Relaxed structures from a DFT study of these cases:
- a Si dangling bond (backed by three Si, a centre of the Pb family) with P in place of the Si near the interface of SiO2 on Si(001) (model 3)
- a Si dangling bond (backed by three Si, a centre of the Pb family) near the interface of SiO2 on Si(001) (model 3)

They can include metastable forms and reference structures, such as a clean host or a free molecule. Learned potentials proposed many of the starting structures, and made any amorphous part.

A periodic cell (H5O69PSi132, charge -2), relaxed in r2SCAN:
207
Lattice="10.8886 0 0 0 10.8886 0 0.5359 0.1607 30.0152" pbc="T T T"
O 2.811 8.19 0.155
O 8.32 2.7 0.262
Si 1.658 7.104 0.646
Si 4.404 4.111 0.675
Si 3.929 9.308 0.664
Si 1.299 1.302 0.76
Si 7.249 1.567 0.821
Si 7.466 7.385 0.825
Si 9.145 9.107 0.796
Si 9.43 3.768 0.872
Si 2.821 5.412 1.879
Si 2.833 0.028 2.002
Si 8.338 5.516 2.007
Si 0.094 8.211 2.008
Si 5.577 8.215 1.977
Si 5.681 2.776 2.095
Si 8.298 10.845 2.137
Si 0.039 2.611 2.211
Si 4.225 6.765 3.298
Si 4.231 1.384 3.365
Si 1.495 4.078 3.354
Si 6.993 4.168 3.442
Si 9.726 6.789 3.42
Si 1.465 9.564 3.389
Si 6.843 9.565 3.452
Si 9.628 1.265 3.563
Si 2.862 2.736 4.715
Si 5.563 5.474 4.75
Si 2.863 8.15 4.663
Si 8.287 8.166 4.707
Si 5.534 0.041 4.795
Si 8.295 2.741 4.787
Si 0.175 5.424 4.764
Si 0.149 10.843 4.844
Si 1.512 1.373 6.119
Si 6.923 1.392 6.14
Si 4.216 4.092 6.1
Si 9.691 4.067 6.13
Si 1.536 6.807 6.093
Si 6.944 6.827 6.111
Si 4.183 9.511 6.097
Si 9.635 9.486 6.137
Si 8.31 5.437 7.441
Si 0.14 8.136 7.444
Si 0.149 2.711 7.483
Si 5.569 2.747 7.467
Si 2.876 5.45 7.463
Si 5.573 8.183 7.458
Si 2.846 10.879 7.457
Si 8.295 10.892 7.462
Si 4.209 1.37 8.798
Si 9.659 1.352 8.845
Si 1.521 4.074 8.825
Si 6.957 4.086 8.823
Si 4.232 6.812 8.842
Si 9.681 6.778 8.809
Si 1.479 9.514 8.813
Si 6.93 9.544 8.833
Si 8.312 8.146 10.124
Si 2.885 2.719 10.173
Si 8.298 2.725 10.189
Si 5.61 5.442 10.178
Si 11.039 5.416 10.158
Si 2.85 8.179 10.172
Si 5.554 10.928 10.155
Si 11.022 10.863 10.18
Si 1.526 1.343 11.515
Si 6.886 1.393 11.549
Si 4.261 4.072 11.547
Si 9.689 4.076 11.543
Si 1.517 6.763 11.521
Si 6.983 6.804 11.53
Si 9.644 9.481 11.514
Si 4.197 9.583 11.52
Si 11.07 2.7 12.846
Si 10.994 8.081 12.84
Si 5.595 8.213 12.789
Si 8.221 10.833 12.798
Si 2.924 5.443 12.88
Si 8.339 5.441 12.905
Si 2.859 10.914 12.936
Si 5.573 2.752 12.989
Si 9.615 1.294 14.054
Si 1.582 4.042 14.213
Si 4.302 6.89 14.192
Si 1.476 9.42 14.153
Si 6.888 9.512 14.247
Si 6.991 4.141 14.332
Si 9.68 6.778 14.32
Si 4.202 1.387 14.387
Si 10.897 10.736 15.367
Si 8.385 2.647 15.511
Si 11.134 5.395 15.571
Si 5.78 5.744 15.623
Si 2.917 8.209 15.553
Si 8.271 8.181 15.62
Si 3.054 2.961 15.745
Si 5.544 10.837 15.689
O 1.063 0.872 16.104
Si 10.117 3.648 16.76
Si 4.231 4.62 16.839
Si 7.255 1.121 16.915
Si 1.832 6.578 16.881
P 3.938 9.717 16.928
Si 9.41 9.748 16.879
Si 0.826 2.011 17.223
O 2.341 2.607 17.246
Si 6.896 7.14 17.232
O 3.034 5.599 17.426
O 8.349 10.889 17.437
O 5.021 3.998 18.13
H 9.716 4.02 18.132
O 6.771 1.987 18.226
O 1.093 7.197 18.205
O 10.008 8.999 18.225
Si 5.333 8.581 18.255
O 11.2 1.232 18.555
Si 6.322 3.403 18.862
O 7.558 4.463 18.905
O 9.562 6.441 18.927
Si 10.628 7.674 18.927
Si 7.981 6.036 19.106
O 5.95 9.84 19.148
O 4.648 7.597 19.407
Si 10.914 1.23 20.131
O 5.854 3.127 20.376
O 11.038 8.107 20.44
O 9.323 1.172 20.499
Si 5.633 10.403 20.637
O 4.656 0.797 20.718
O 0.661 2.584 20.717
O 7.754 6.32 20.717
O 0.686 10.761 20.744
O 3.258 2.967 21.007
Si 4.52 7.683 21.024
Si 4.722 2.341 21.205
O 7.025 10.868 21.296
O 1.586 4.953 21.42
O 3.014 7.261 21.443
Si 10.919 9.419 21.375
O 4.903 9.202 21.46
Si 8.574 0.23 21.595
Si 1.789 3.336 21.581
O 9.335 9.69 21.619
O 5.495 6.68 21.833
Si 6.979 6.12 22.128
Si 2.331 6.079 22.31
O 6.936 4.567 22.616
O 5.21 2.499 22.748
O 0.76 9.162 22.788
O 8.703 0.923 23.043
O 1.56 2.819 23.093
O 3.484 5.274 23.116
O 1.345 6.699 23.424
O 7.626 6.964 23.361
Si 6.186 3.493 23.581
H 1.992 3.255 23.835
Si 0.627 8.047 23.948
O 9.974 7.704 24.192
O 7.213 2.572 24.421
Si 8.081 1.206 24.498
O 5.312 4.327 24.661
Si 3.913 5.122 24.659
Si 8.536 7.211 24.684
O 7.164 10.819 24.947
O 2.724 4.232 25.322
O 4.07 6.575 25.331
O 1.282 8.586 25.306
O 9.326 1.447 25.501
O 8.694 5.82 25.515
O 7.942 8.379 25.65
O 5.426 8.838 25.763
H 2.784 10.552 25.82
Si 6.873 9.567 25.951
O 0.755 2.698 26.177
Si 4.532 7.657 26.45
Si 2.097 9.412 26.438
Si 10.147 2.237 26.648
Si 2.033 3.577 26.638
O 9.336 3.611 26.967
Si 8.963 5.196 26.995
O 3.209 8.376 27.048
O 3.134 2.626 27.333
O 5.305 4.149 27.431
O 6.936 10.186 27.449
O 1.632 4.784 27.618
O 5.383 6.829 27.558
O 1.068 9.963 27.553
O 10.194 6.022 27.677
O 5.375 1.436 27.758
O 7.6 5.379 27.834
O 10.328 1.182 27.866
Si 4.58 2.817 28.037
Si 6.019 5.443 28.133
Si 6.15 0.225 28.534
Si 0.568 5.527 28.59
Si 11.017 10.78 28.599
O 9.925 9.76 29.224
O 1.365 6.724 29.321
O 5.093 10.174 29.319
H 7.71 7.297 29.406
O 7.205 0.931 29.519
O 4.429 3.116 29.615
O 10.875 4.442 29.619
O 5.768 5.349 29.73
H 2.369 2.431 29.812
O 0.991 0.384 29.858

A periodic cell (H5O69PSi132, charge -1, net moment 1 μB), relaxed in r2SCAN:
207
Lattice="10.8886 0 0 0 10.8886 0 0.5359 0.1607 30.0152" pbc="T T T"
O 2.811 8.189 0.153
O 8.319 2.702 0.257
Si 1.655 7.101 0.625
Si 3.93 9.31 0.645
Si 1.292 1.295 0.738
Si 4.401 4.112 0.654
Si 7.247 1.565 0.799
Si 7.46 7.382 0.8
Si 9.143 9.106 0.773
Si 9.431 3.773 0.851
Si 2.819 5.412 1.867
Si 2.831 0.03 1.987
Si 8.332 5.518 1.992
Si 0.094 8.209 1.992
Si 5.578 8.213 1.963
Si 5.677 2.775 2.078
Si 8.299 10.846 2.121
Si 0.043 2.618 2.194
Si 1.494 4.082 3.343
Si 4.225 6.763 3.285
Si 4.23 1.383 3.35
Si 6.989 4.165 3.425
Si 9.723 6.789 3.404
Si 1.463 9.565 3.373
Si 6.843 9.564 3.436
Si 9.632 1.267 3.544
Si 2.862 2.736 4.709
Si 5.563 5.471 4.742
Si 2.862 8.152 4.656
Si 8.286 8.166 4.705
Si 5.536 0.041 4.786
Si 8.297 2.739 4.778
Si 0.172 5.428 4.757
Si 0.15 10.845 4.835
Si 1.512 1.373 6.112
Si 6.923 1.391 6.131
Si 4.217 4.091 6.094
Si 9.69 4.07 6.122
Si 1.533 6.81 6.086
Si 6.941 6.823 6.103
Si 4.184 9.513 6.089
Si 9.637 9.489 6.129
Si 8.309 5.438 7.441
Si 0.14 8.139 7.445
Si 0.149 2.712 7.481
Si 5.57 2.746 7.466
Si 2.875 5.452 7.461
Si 5.572 8.182 7.455
Si 2.846 10.88 7.455
Si 8.295 10.893 7.462
Si 4.21 1.369 8.797
Si 9.661 1.353 8.844
Si 1.52 4.075 8.823
Si 6.956 4.088 8.823
Si 4.232 6.812 8.84
Si 9.681 6.779 8.807
Si 1.481 9.517 8.814
Si 6.929 9.543 8.829
Si 8.31 8.147 10.13
Si 2.885 2.721 10.179
Si 8.299 2.725 10.195
Si 5.609 5.443 10.184
Si 11.039 5.418 10.163
Si 2.851 8.179 10.179
Si 5.556 10.926 10.16
Si 11.024 10.867 10.187
Si 1.527 1.345 11.524
Si 9.69 4.078 11.549
Si 1.516 6.764 11.526
Si 6.982 6.804 11.536
Si 9.645 9.484 11.517
Si 4.201 9.581 11.527
Si 6.888 1.391 11.552
Si 4.26 4.074 11.554
Si 5.597 8.212 12.806
Si 8.221 10.834 12.812
Si 11.07 2.701 12.863
Si 2.921 5.446 12.895
Si 8.34 5.442 12.92
Si 10.994 8.082 12.853
Si 2.862 10.915 12.949
Si 5.576 2.753 13
Si 9.613 1.297 14.068
Si 1.579 4.047 14.231
Si 4.304 6.886 14.206
Si 1.478 9.421 14.165
Si 6.991 4.143 14.345
Si 9.681 6.78 14.334
Si 6.892 9.512 14.262
Si 4.208 1.386 14.399
Si 10.903 10.741 15.386
Si 8.386 2.65 15.534
Si 11.132 5.397 15.595
Si 5.782 5.744 15.643
Si 2.918 8.21 15.57
Si 8.277 8.185 15.64
Si 5.546 10.836 15.706
Si 3.057 2.961 15.762
O 1.072 0.886 16.1
Si 10.122 3.645 16.785
Si 7.256 1.121 16.936
Si 4.232 4.619 16.86
Si 1.833 6.581 16.903
P 3.938 9.72 16.938
Si 9.418 9.751 16.902
Si 0.833 2.007 17.241
Si 6.899 7.144 17.247
O 2.347 2.606 17.261
O 3.034 5.598 17.438
O 8.353 10.891 17.448
O 5.023 3.995 18.144
O 6.771 1.988 18.24
H 9.719 4.018 18.155
O 1.097 7.204 18.221
O 10.014 9 18.241
Si 5.333 8.585 18.27
O 11.203 1.209 18.554
Si 6.324 3.404 18.88
O 7.56 4.465 18.903
O 9.564 6.441 18.928
Si 10.63 7.674 18.949
Si 7.986 6.035 19.119
O 5.949 9.847 19.151
O 4.648 7.597 19.409
Si 10.92 1.221 20.136
O 5.86 3.131 20.391
O 9.329 1.165 20.496
O 11.035 8.105 20.46
Si 5.635 10.405 20.646
O 4.662 0.801 20.725
O 0.668 2.583 20.698
O 7.756 6.32 20.722
O 0.694 10.757 20.753
O 3.262 2.97 21.005
Si 4.517 7.682 21.03
Si 4.723 2.343 21.217
O 7.031 10.863 21.298
O 1.585 4.953 21.41
O 3.01 7.262 21.441
Si 10.924 9.42 21.395
O 4.904 9.201 21.462
Si 8.578 0.233 21.601
Si 1.789 3.335 21.573
O 9.342 9.695 21.64
O 5.493 6.676 21.83
Si 6.977 6.119 22.134
Si 2.329 6.077 22.306
O 6.94 4.566 22.621
O 5.208 2.503 22.76
O 0.77 9.161 22.805
O 8.7 0.944 23.039
O 1.552 2.814 23.081
O 3.485 5.272 23.108
O 1.345 6.692 23.424
O 7.621 6.97 23.362
Si 6.187 3.498 23.59
H 1.984 3.247 23.825
Si 0.629 8.037 23.955
O 9.975 7.695 24.189
O 7.21 2.577 24.435
Si 8.077 1.211 24.497
O 5.315 4.34 24.664
Si 3.91 5.124 24.651
Si 8.535 7.21 24.681
O 7.163 10.818 24.936
O 2.724 4.227 25.31
O 4.054 6.577 25.329
O 1.276 8.564 25.322
O 9.321 1.44 25.506
O 8.685 5.816 25.511
O 7.947 8.379 25.649
O 5.427 8.835 25.747
H 2.772 10.549 25.798
Si 6.874 9.564 25.936
O 0.752 2.696 26.169
Si 4.531 7.66 26.438
Si 2.099 9.41 26.432
Si 10.146 2.236 26.642
Si 2.031 3.574 26.623
O 9.336 3.61 26.969
Si 8.958 5.193 26.987
O 3.219 8.388 27.05
O 3.128 2.624 27.328
O 5.299 4.15 27.426
O 6.934 10.182 27.437
O 5.385 6.831 27.547
O 1.632 4.784 27.605
O 1.079 9.967 27.557
O 5.373 1.438 27.75
O 10.188 6.023 27.671
O 7.6 5.374 27.836
O 10.332 1.187 27.869
Si 4.574 2.817 28.024
Si 6.017 5.445 28.118
Si 6.15 0.225 28.514
Si 0.568 5.528 28.569
Si 11.014 10.777 28.588
O 9.916 9.752 29.205
O 1.363 6.725 29.306
O 5.094 10.177 29.309
H 7.709 7.3 29.381
O 7.206 0.925 29.505
O 4.421 3.113 29.607
O 10.882 4.445 29.609
O 5.762 5.354 29.719
H 2.36 2.407 29.774
O 0.965 0.366 29.874

A periodic cell (H5O69PSi132), relaxed in r2SCAN:
207
Lattice="10.8886 0 0 0 10.8886 0 0.5359 0.1607 30.0152" pbc="T T T"
O 2.81 8.191 0.146
O 8.318 2.705 0.248
Si 4.397 4.112 0.63
Si 1.652 7.102 0.601
Si 3.931 9.313 0.622
Si 1.285 1.292 0.713
Si 9.141 9.106 0.747
Si 7.246 1.565 0.776
Si 9.431 3.78 0.828
Si 7.455 7.381 0.773
Si 2.818 5.414 1.849
Si 5.578 8.212 1.945
Si 2.829 0.034 1.967
Si 8.326 5.521 1.974
Si 0.093 8.21 1.972
Si 5.674 2.775 2.057
Si 8.3 10.848 2.101
Si 0.046 2.625 2.174
Si 4.23 1.383 3.331
Si 1.493 4.087 3.327
Si 4.225 6.763 3.266
Si 6.987 4.163 3.404
Si 9.72 6.79 3.383
Si 1.462 9.567 3.352
Si 6.844 9.565 3.415
Si 9.636 1.269 3.521
Si 2.861 8.153 4.645
Si 2.862 2.737 4.699
Si 0.17 5.433 4.746
Si 5.564 5.469 4.729
Si 8.286 8.166 4.699
Si 5.537 0.04 4.773
Si 8.299 2.738 4.767
Si 0.151 10.848 4.821
Si 1.512 1.373 6.102
Si 6.924 1.389 6.12
Si 4.218 4.091 6.085
Si 9.69 4.073 6.111
Si 1.53 6.813 6.077
Si 6.939 6.82 6.093
Si 4.185 9.514 6.077
Si 9.64 9.493 6.119
Si 8.308 5.44 7.442
Si 0.141 8.143 7.448
Si 0.15 2.713 7.48
Si 5.572 2.745 7.467
Si 2.874 5.454 7.46
Si 5.573 8.181 7.454
Si 2.848 10.882 7.455
Si 8.296 10.895 7.464
Si 4.212 1.369 8.8
Si 9.664 1.354 8.845
Si 1.52 4.076 8.823
Si 6.955 4.089 8.826
Si 4.233 6.811 8.84
Si 9.682 6.78 8.808
Si 1.483 9.52 8.817
Si 6.929 9.543 8.827
Si 8.31 8.147 10.142
Si 2.886 2.722 10.19
Si 8.301 2.726 10.207
Si 5.608 5.444 10.196
Si 11.04 5.42 10.174
Si 2.853 8.179 10.19
Si 5.559 10.925 10.17
Si 11.028 10.87 10.198
Si 1.529 1.348 11.539
Si 1.516 6.766 11.537
Si 6.981 6.804 11.548
Si 9.646 9.486 11.527
Si 4.205 9.579 11.54
Si 6.89 1.389 11.562
Si 4.26 4.077 11.567
Si 9.691 4.08 11.562
Si 5.6 8.211 12.829
Si 8.222 10.835 12.832
Si 11.071 2.703 12.885
Si 2.92 5.448 12.916
Si 8.341 5.444 12.94
Si 10.995 8.082 12.872
Si 5.58 2.753 13.017
Si 2.864 10.915 12.968
Si 9.613 1.298 14.088
Si 4.306 6.884 14.226
Si 1.48 9.421 14.182
Si 1.578 4.049 14.253
Si 6.897 9.511 14.281
Si 4.213 1.385 14.416
Si 6.993 4.144 14.365
Si 9.683 6.78 14.355
Si 10.909 10.744 15.407
Si 8.389 2.652 15.559
Si 11.133 5.398 15.621
Si 2.921 8.211 15.591
Si 5.787 5.746 15.665
Si 8.283 8.188 15.662
Si 5.549 10.836 15.726
Si 3.061 2.961 15.782
O 1.08 0.901 16.096
Si 10.127 3.643 16.812
Si 4.236 4.619 16.881
Si 1.835 6.584 16.928
P 3.936 9.726 16.95
Si 9.426 9.754 16.927
Si 7.257 1.12 16.959
Si 0.84 2.002 17.259
O 2.353 2.605 17.277
Si 6.902 7.147 17.266
O 3.037 5.598 17.451
O 8.356 10.891 17.461
O 5.028 3.993 18.158
H 9.723 4.015 18.18
O 1.102 7.208 18.241
O 6.771 1.987 18.255
Si 5.332 8.59 18.285
O 10.019 8.999 18.258
O 11.208 1.184 18.554
Si 6.327 3.404 18.901
O 7.563 4.465 18.907
O 9.569 6.44 18.933
Si 10.633 7.674 18.974
Si 7.992 6.032 19.134
O 5.948 9.853 19.156
O 4.641 7.599 19.41
Si 10.925 1.212 20.141
O 5.862 3.131 20.408
O 9.332 1.157 20.491
O 11.033 8.103 20.482
O 4.664 0.801 20.735
O 0.672 2.583 20.68
O 7.76 6.32 20.731
Si 5.637 10.405 20.658
O 0.701 10.754 20.766
O 3.262 2.968 21.009
Si 4.512 7.68 21.034
Si 4.721 2.342 21.231
O 7.036 10.858 21.301
O 1.583 4.954 21.4
O 3.004 7.264 21.44
Si 10.93 9.422 21.417
O 4.907 9.197 21.465
Si 8.582 0.236 21.606
Si 1.785 3.336 21.566
O 9.349 9.7 21.661
O 5.488 6.665 21.82
Si 6.971 6.115 22.138
Si 2.325 6.074 22.301
O 6.941 4.563 22.623
O 5.205 2.502 22.772
O 0.779 9.16 22.823
O 8.699 0.966 23.035
O 1.534 2.815 23.072
O 3.485 5.268 23.097
O 1.347 6.683 23.426
O 7.602 6.974 23.364
Si 6.187 3.499 23.597
H 1.97 3.242 23.817
Si 0.626 8.024 23.96
O 9.969 7.68 24.172
O 7.207 2.581 24.449
Si 8.075 1.215 24.494
Si 3.907 5.127 24.641
O 5.315 4.349 24.666
Si 8.53 7.207 24.674
O 7.166 10.816 24.923
O 2.722 4.226 25.299
O 4.044 6.58 25.32
O 1.254 8.538 25.342
O 9.318 1.433 25.508
O 8.676 5.811 25.503
O 7.953 8.377 25.647
O 5.43 8.834 25.731
H 2.752 10.538 25.766
Si 6.877 9.562 25.919
O 0.749 2.696 26.16
Si 4.531 7.663 26.423
Si 2.095 9.403 26.422
Si 10.144 2.236 26.635
Si 2.029 3.573 26.607
O 9.335 3.609 26.969
Si 8.953 5.19 26.975
O 3.226 8.396 27.045
O 3.124 2.623 27.316
O 5.298 4.15 27.418
O 6.934 10.18 27.423
O 5.384 6.833 27.535
O 1.635 4.782 27.595
O 1.092 9.973 27.56
O 5.373 1.44 27.738
O 10.183 6.025 27.66
O 7.601 5.374 27.836
O 10.335 1.193 27.869
Si 4.571 2.817 28.007
Si 6.016 5.448 28.101
Si 6.151 0.225 28.491
Si 0.567 5.531 28.546
Si 11.011 10.777 28.574
O 9.909 9.747 29.184
O 1.359 6.73 29.289
O 5.095 10.181 29.295
H 7.707 7.302 29.355
O 7.207 0.92 29.49
O 4.414 3.11 29.595
O 10.887 4.453 29.599
H 2.35 2.39 29.735
O 5.757 5.359 29.707
O 0.941 0.353 29.886

A periodic cell (H5O69PSi132), relaxed in HSE06:
207
Lattice="10.8886 0 0 0 10.8886 0 0.5359 0.1607 30.0152" pbc="T T T"
O 2.823 8.183 0.177
O 8.32 2.707 0.28
Si 4.409 4.12 0.642
Si 1.666 7.094 0.625
Si 3.94 9.307 0.649
Si 1.295 1.282 0.731
Si 7.25 1.563 0.795
Si 7.472 7.381 0.807
Si 9.158 9.109 0.769
Si 9.435 3.776 0.855
Si 2.835 5.415 1.872
Si 2.829 0.021 1.99
Si 8.334 5.517 2.002
Si 0.103 8.203 1.99
Si 5.589 8.208 1.968
Si 5.675 2.772 2.07
Si 8.306 10.847 2.118
Si 0.055 2.617 2.188
Si 4.232 1.38 3.343
Si 1.503 4.083 3.337
Si 4.236 6.762 3.287
Si 6.988 4.159 3.419
Si 9.729 6.787 3.4
Si 1.466 9.558 3.373
Si 6.853 9.563 3.43
Si 9.643 1.267 3.535
Si 2.867 2.733 4.708
Si 5.57 5.466 4.743
Si 2.868 8.149 4.659
Si 8.292 8.164 4.708
Si 5.542 0.04 4.781
Si 8.303 2.735 4.775
Si 0.18 5.429 4.754
Si 0.155 10.845 4.832
Si 1.516 1.371 6.107
Si 6.928 1.387 6.125
Si 4.222 4.088 6.091
Si 9.695 4.071 6.113
Si 1.537 6.808 6.085
Si 6.945 6.818 6.099
Si 4.191 9.514 6.083
Si 9.643 9.491 6.125
Si 8.314 5.437 7.442
Si 0.146 8.14 7.447
Si 0.153 2.711 7.48
Si 5.577 2.743 7.467
Si 2.878 5.451 7.463
Si 5.577 8.179 7.455
Si 2.852 10.88 7.456
Si 8.299 10.893 7.464
Si 4.216 1.367 8.796
Si 9.666 1.353 8.841
Si 1.523 4.075 8.82
Si 6.959 4.087 8.821
Si 4.237 6.81 8.837
Si 9.686 6.778 8.804
Si 1.486 9.518 8.812
Si 6.932 9.542 8.825
Si 8.314 8.146 10.133
Si 2.888 2.72 10.18
Si 8.302 2.723 10.199
Si 5.612 5.443 10.186
Si 11.043 5.42 10.165
Si 2.854 8.177 10.182
Si 5.562 10.924 10.163
Si 11.03 10.868 10.188
Si 1.531 1.345 11.523
Si 9.691 4.08 11.546
Si 1.517 6.766 11.528
Si 6.983 6.804 11.534
Si 9.649 9.485 11.514
Si 4.205 9.58 11.526
Si 6.892 1.388 11.554
Si 4.263 4.075 11.553
Si 5.599 8.21 12.807
Si 8.224 10.831 12.816
Si 11.072 2.702 12.859
Si 2.924 5.446 12.898
Si 8.34 5.443 12.92
Si 10.996 8.085 12.858
Si 5.578 2.752 13.002
Si 2.865 10.915 12.95
Si 9.618 1.3 14.061
Si 1.577 4.047 14.224
Si 4.308 6.885 14.205
Si 1.483 9.425 14.167
Si 6.989 4.146 14.341
Si 9.678 6.782 14.33
Si 6.893 9.507 14.259
Si 4.21 1.382 14.398
Si 10.904 10.745 15.384
Si 8.387 2.651 15.521
Si 11.134 5.399 15.58
Si 5.784 5.746 15.643
Si 2.926 8.211 15.569
Si 8.266 8.177 15.638
Si 5.547 10.83 15.701
Si 3.05 2.958 15.756
O 1.063 0.884 16.109
Si 10.122 3.65 16.765
Si 4.229 4.616 16.848
Si 7.256 1.124 16.922
Si 1.832 6.581 16.893
P 3.945 9.72 16.929
Si 9.411 9.748 16.886
Si 0.828 2.013 17.241
O 2.34 2.609 17.245
Si 6.896 7.14 17.252
O 3.031 5.597 17.412
O 8.351 10.892 17.416
O 5.03 3.995 18.119
H 9.703 4.042 18.122
O 6.772 1.999 18.21
O 1.085 7.199 18.197
O 10.014 8.991 18.207
Si 5.333 8.588 18.276
O 11.19 1.241 18.558
Si 6.323 3.406 18.868
O 7.557 4.467 18.888
O 9.56 6.448 18.92
Si 10.627 7.677 18.936
Si 7.99 6.029 19.122
O 5.941 9.854 19.143
O 4.654 7.602 19.409
Si 10.918 1.24 20.143
O 5.848 3.128 20.369
O 11.041 8.127 20.432
O 9.33 1.182 20.507
Si 5.636 10.41 20.643
O 4.663 0.802 20.717
O 0.668 2.598 20.701
O 7.761 6.306 20.719
O 0.695 10.771 20.739
O 3.259 2.967 21.005
Si 4.526 7.688 21.032
Si 4.719 2.343 21.208
O 7.037 10.862 21.279
O 1.594 4.958 21.421
O 3.024 7.259 21.436
Si 10.927 9.434 21.376
O 4.906 9.208 21.454
Si 8.579 0.235 21.597
Si 1.791 3.341 21.578
O 9.346 9.702 21.615
O 5.514 6.695 21.828
Si 6.987 6.12 22.136
Si 2.336 6.086 22.309
O 6.929 4.571 22.622
O 5.213 2.502 22.742
O 0.767 9.171 22.784
O 8.693 0.924 23.043
O 1.554 2.815 23.081
O 3.488 5.286 23.115
O 1.353 6.713 23.416
O 7.648 6.961 23.358
Si 6.182 3.494 23.582
H 1.975 3.25 23.827
Si 0.636 8.058 23.942
O 9.988 7.713 24.196
O 7.208 2.574 24.42
Si 8.074 1.211 24.495
O 5.303 4.318 24.661
Si 3.911 5.121 24.653
Si 8.551 7.219 24.679
O 7.162 10.826 24.952
O 2.718 4.235 25.313
O 4.072 6.565 25.337
O 1.29 8.6 25.298
O 9.318 1.454 25.499
O 8.709 5.833 25.519
O 7.949 8.386 25.639
O 5.434 8.83 25.756
H 2.792 10.569 25.818
Si 6.876 9.565 25.936
O 0.757 2.692 26.175
Si 4.535 7.656 26.438
Si 2.11 9.42 26.423
Si 10.147 2.239 26.634
Si 2.033 3.574 26.62
O 9.348 3.617 26.971
Si 8.969 5.198 26.986
O 3.22 8.385 27.038
O 3.136 2.634 27.326
O 5.32 4.144 27.434
O 6.926 10.179 27.442
O 1.629 4.772 27.614
O 5.38 6.828 27.556
O 1.086 9.962 27.556
O 10.192 6.021 27.69
O 5.369 1.439 27.774
O 7.608 5.385 27.832
O 10.33 1.179 27.855
Si 4.578 2.824 28.024
Si 6.027 5.447 28.113
Si 6.154 0.224 28.517
Si 0.574 5.522 28.573
Si 11.017 10.775 28.573
O 9.928 9.75 29.209
O 1.377 6.71 29.319
O 5.109 10.181 29.331
H 7.727 7.29 29.391
O 7.213 0.921 29.51
O 4.409 3.133 29.605
O 10.89 4.455 29.63
O 5.778 5.354 29.718
H 2.397 2.386 29.782
O 0.958 0.372 29.867
